Relaxed crystal structures

CsPd2Se2 (I4/mmm), relaxed in r2SCAN:
{"group": "I4/mmm", "cell": {"a": 4.429, "c": 13.296}, "sites": [["Cs", "2a", 0, 0, 0], ["Pd", "4d", 0, 0.5, 0.25], ["Se", "4e", 0, 0, 0.3426]]}

Cs3Pd6Se8 (Amm2), relaxed in r2SCAN:
{"group": "Amm2", "cell": {"a": 6.426, "b": 11.136, "c": 14.707}, "sites": [["Cs", "2a", 0, 0, 0.87], ["Cs", "2b", 0.5, 0, 0.6675], ["Cs", "2b", 0.5, 0, 0.3372], ["Pd", "2b", 0.5, 0, 0.0098], ["Pd", "2a", 0, 0, 0.5128], ["Pd", "8f", 0.2574, 0.2568, 0.0111], ["Se", "4d", 0, 0.3317, 0.122], ["Se", "4d", 0, 0.3352, 0.901], ["Se", "4e", 0.5, 0.1655, 0.1199], ["Se", "4e", 0.5, 0.1684, 0.8993]]}

Cs2Pd3S4 (Fmmm), relaxed in PBEsol:
{"group": "Fmmm", "cell": {"a": 6.264, "b": 10.612, "c": 14.063}, "sites": [["Cs", "8i", 0, 0, 0.1596], ["Pd", "4b", 0, 0, 0.5], ["Pd", "8e", 0.25, 0.25, 0], ["S", "16m", 0, 0.3319, 0.1072]]}

CsPd3Se3 (Fmmm), relaxed in r2SCAN:
{"group": "Fmmm", "cell": {"a": 6.568, "b": 11.23, "c": 20.933}, "sites": [["Cs", "8i", 0, 0, 0.1791], ["Pd", "8i", 0, 0, 0.4199], ["Pd", "16j", 0.25, 0.25, 0.0804], ["Se", "8h", 0, 0.332, 0], ["Se", "16m", 0, 0.3328, 0.1571]]}

Cs7Pd12S16 (Pmm2), relaxed in r2SCAN:
{"group": "Pmm2", "cell": {"a": 6.323, "b": 10.613, "c": 14.438}, "sites": [["Cs", "1a", 0, 0, 0.855], ["Cs", "1d", 0.5, 0.5, 0.1729], ["Cs", "1d", 0.5, 0.5, 0.8489], ["Cs", "1c", 0.5, 0, 0.3269], ["Cs", "1c", 0.5, 0, 0.6722], ["Cs", "1b", 0, 0.5, 0.3494], ["Cs", "1b", 0, 0.5, 0.6732], ["Pd", "1c", 0.5, 0, 0.0112], ["Pd", "1b", 0, 0.5, 0.0104], ["Pd", "4i", 0.2496, 0.2503, 0.0103], ["Pd", "1a", 0, 0, 0.5121], ["Pd", "1d", 0.5, 0.5, 0.5118], ["Pd", "4i", 0.25, 0.2498, 0.5121], ["S", "2g", 0, 0.3308, 0.1156], ["S", "2g", 0, 0.3315, 0.9033], ["S", "2h", 0.5, 0.1712, 0.1142], ["S", "2h", 0.5, 0.1687, 0.9045], ["S", "2h", 0.5, 0.3319, 0.6183], ["S", "2h", 0.5, 0.3306, 0.4063], ["S", "2g", 0, 0.1691, 0.6182], ["S", "2g", 0, 0.1691, 0.4074]]}

Cs7BaPd12S16 (Cm), relaxed in r2SCAN:
{"group": "Cm", "cell": {"a": 10.647, "b": 6.305, "c": 28.372, "beta": 90.11}, "sites": [["Ba", "2a", 0.0265, 0, 0.0738], ["Cs", "2a", 0.005, 0, 0.9161], ["Cs", "2a", 0.4958, 0, 0.1659], ["Cs", "2a", 0.4978, 0, 0.3198], ["Cs", "2a", -0.0004, 0, 0.4094], ["Cs", "2a", 0.0003, 0, 0.5733], ["Cs", "2a", 0.5008, 0, 0.6636], ["Cs", "2a", 0.5014, 0, 0.8277], ["Pd", "2a", 0.4993, 0, 0.0025], ["Pd", "4b", 0.2555, 0.2582, 0.0022], ["Pd", "2a", -0.0026, 0, 0.2366], ["Pd", "4b", 0.2474, 0.2503, 0.2357], ["Pd", "2a", 0.4999, 0, 0.4911], ["Pd", "4b", 0.2499, 0.25, 0.4911], ["Pd", "2a", 0.0012, 0, 0.7454], ["Pd", "4b", 0.2512, 0.25, 0.7454], ["S", "2a", 0.3329, 0, 0.0586], ["S", "2a", 0.6665, 0, 0.0591], ["S", "2a", 0.3335, 0, 0.9479], ["S", "2a", 0.6661, 0, 0.9477], ["S", "2a", 0.1616, 0, 0.1812], ["S", "2a", 0.8325, 0, 0.1813], ["S", "2a", 0.1667, 0, 0.29], ["S", "2a", 0.8286, 0, 0.2898], ["S", "2a", 0.3313, 0, 0.4372], ["S", "2a", 0.6679, 0, 0.4372], ["S", "2a", 0.332, 0, 0.5449], ["S", "2a", 0.6684, 0, 0.5449], ["S", "2a", 0.1692, 0, 0.6916], ["S", "2a", 0.8327, 0, 0.6916], ["S", "2a", 0.1699, 0, 0.7992], ["S", "2a", 0.8332, 0, 0.7993]]}

Cs5BaPd9Se12 (Fmm2), relaxed in r2SCAN:
{"group": "Fmm2", "cell": {"a": 6.505, "b": 11.037, "c": 43.222}, "sites": [["Cs", "4a", 0, 0, 0], ["Cs", "4a", 0, 0, 0.0984], ["Cs", "4a", 0, 0, 0.3301], ["Cs", "4a", 0, 0, 0.6618], ["Cs", "4a", 0, 0, 0.7675], ["Ba", "4a", 0, 0, 0.4331], ["Pd", "4a", 0, 0, 0.2147], ["Pd", "4a", 0, 0, 0.5439], ["Pd", "4a", 0, 0, 0.8877], ["Pd", "8b", 0.25, 0.25, 0.0433], ["Pd", "8b", 0.25, 0.25, 0.2146], ["Pd", "8b", 0.25, 0.25, 0.3876], ["Se", "8c", 0, 0.1644, 0.5052], ["Se", "8c", 0, 0.1665, 0.8494], ["Se", "8c", 0, 0.167, 0.9269], ["Se", "8c", 0, 0.168, 0.1769], ["Se", "8c", 0, 0.1682, 0.2524], ["Se", "8c", 0, 0.1694, 0.5813]]}

K5BaPd9Se12 (Fmm2), relaxed in r2SCAN:
{"group": "Fmm2", "cell": {"a": 6.335, "b": 10.878, "c": 40.396}, "sites": [["K", "4a", 0, 0, 0.0004], ["K", "4a", 0, 0, 0.0968], ["K", "4a", 0, 0, 0.3264], ["K", "4a", 0, 0, 0.6633], ["K", "4a", 0, 0, 0.7614], ["Ba", "4a", 0, 0, 0.4302], ["Pd", "4a", 0, 0, 0.2124], ["Pd", "4a", 0, 0, 0.5453], ["Pd", "4a", 0, 0, 0.8809], ["Pd", "8b", 0.25, 0.25, 0.0451], ["Pd", "8b", 0.25, 0.25, 0.2122], ["Pd", "8b", 0.25, 0.25, 0.3809], ["Se", "8c", 0, 0.1653, 0.5033], ["Se", "8c", 0, 0.1652, 0.8393], ["Se", "8c", 0, 0.1638, 0.9241], ["Se", "8c", 0, 0.1664, 0.1709], ["Se", "8c", 0, 0.1674, 0.2536], ["Se", "8c", 0, 0.1673, 0.5864]]}

Pd7RhS8 (Pm), relaxed in r2SCAN:
{"group": "Pm", "cell": {"a": 6.494, "b": 6.662, "c": 6.406, "beta": 89.91}, "sites": [["Rh", "1a", 0.468, 0, 0.257], ["Pd", "1a", 0.5282, 0, 0.7358], ["Pd", "1b", 0.7394, 0.5, 0.4647], ["Pd", "1b", 0.254, 0.5, 0.5281], ["Pd", "1a", -0.0021, 0, 0.4965], ["Pd", "1b", 0.4983, 0.5, -0.0019], ["Pd", "2c", -0.0034, 0.2479, -0.0019], ["S", "2c", 0.1927, 0.2274, 0.3054], ["S", "2c", 0.8036, 0.2284, 0.688], ["S", "2c", 0.6887, 0.2696, 0.1912], ["S", "2c", 0.305, 0.2711, 0.8046]]}

Cs5BaPd9Se12 (Cm), relaxed in r2SCAN:
{"group": "Cm", "cell": {"a": 11.043, "b": 6.481, "c": 22.363, "beta": 99.89}, "sites": [["Ba", "2a", 0.0301, 0, 0.0876], ["Cs", "2a", 0.9616, 0, 0.886], ["Cs", "2a", 0.7424, 0, 0.2348], ["Cs", "2a", 0.8104, 0, 0.43], ["Cs", "2a", 0.3491, 0, 0.5552], ["Cs", "2a", 0.4219, 0, 0.763], ["Pd", "2a", 0.501, 0, -0.0005], ["Pd", "4b", 0.2509, 0.2493, -0.001], ["Pd", "2a", 0.2728, 0, 0.3228], ["Pd", "4b", 0.0235, 0.2493, 0.323], ["Pd", "2a", 0.8856, 0, 0.659], ["Pd", "4b", 0.6355, 0.25, 0.6589], ["Se", "2a", 0.3597, 0, 0.0771], ["Se", "2a", 0.6965, 0, 0.0764], ["Se", "2a", 0.3087, 0, 0.9244], ["Se", "2a", 0.6412, 0, 0.9239], ["Se", "2a", 0.0789, 0, 0.2464], ["Se", "2a", 0.4157, 0, 0.2495], ["Se", "2a", 0.1323, 0, 0.398], ["Se", "2a", 0.4659, 0, 0.3961], ["Se", "2a", 0.692, 0, 0.5848], ["Se", "2a", 0.0275, 0, 0.5849], ["Se", "2a", 0.7434, 0, 0.7331], ["Se", "2a", 0.0793, 0, 0.7331]]}

Cs5BaPd9Se12 (Cmme), relaxed in r2SCAN:
{"group": "Cmme", "cell": {"a": 11.107, "b": 6.466, "c": 43.461}, "sites": [["Ba", "4g", 0, 0.25, 0.0341], ["Cs", "4g", 0, 0.25, 0.1317], ["Cs", "4g", 0, 0.25, 0.363], ["Cs", "4g", 0, 0.25, 0.468], ["Cs", "4g", 0, 0.25, 0.7011], ["Cs", "4g", 0, 0.25, 0.8064], ["Pd", "4g", 0, 0.25, 0.9263], ["Pd", "4g", 0, 0.25, 0.5845], ["Pd", "4g", 0, 0.25, 0.2463], ["Pd", "8l", 0.25, 0, 0.0729], ["Pd", "8l", 0.25, 0, 0.4155], ["Pd", "8l", 0.25, 0, 0.7536], ["Se", "8n", 0.3416, 0.25, 0.0336], ["Se", "8n", 0.3343, 0.25, 0.1113], ["Se", "8n", 0.3329, 0.25, 0.378], ["Se", "8n", 0.3329, 0.25, 0.4529], ["Se", "8n", 0.333, 0.25, 0.7162], ["Se", "8n", 0.3326, 0.25, 0.7912]]}
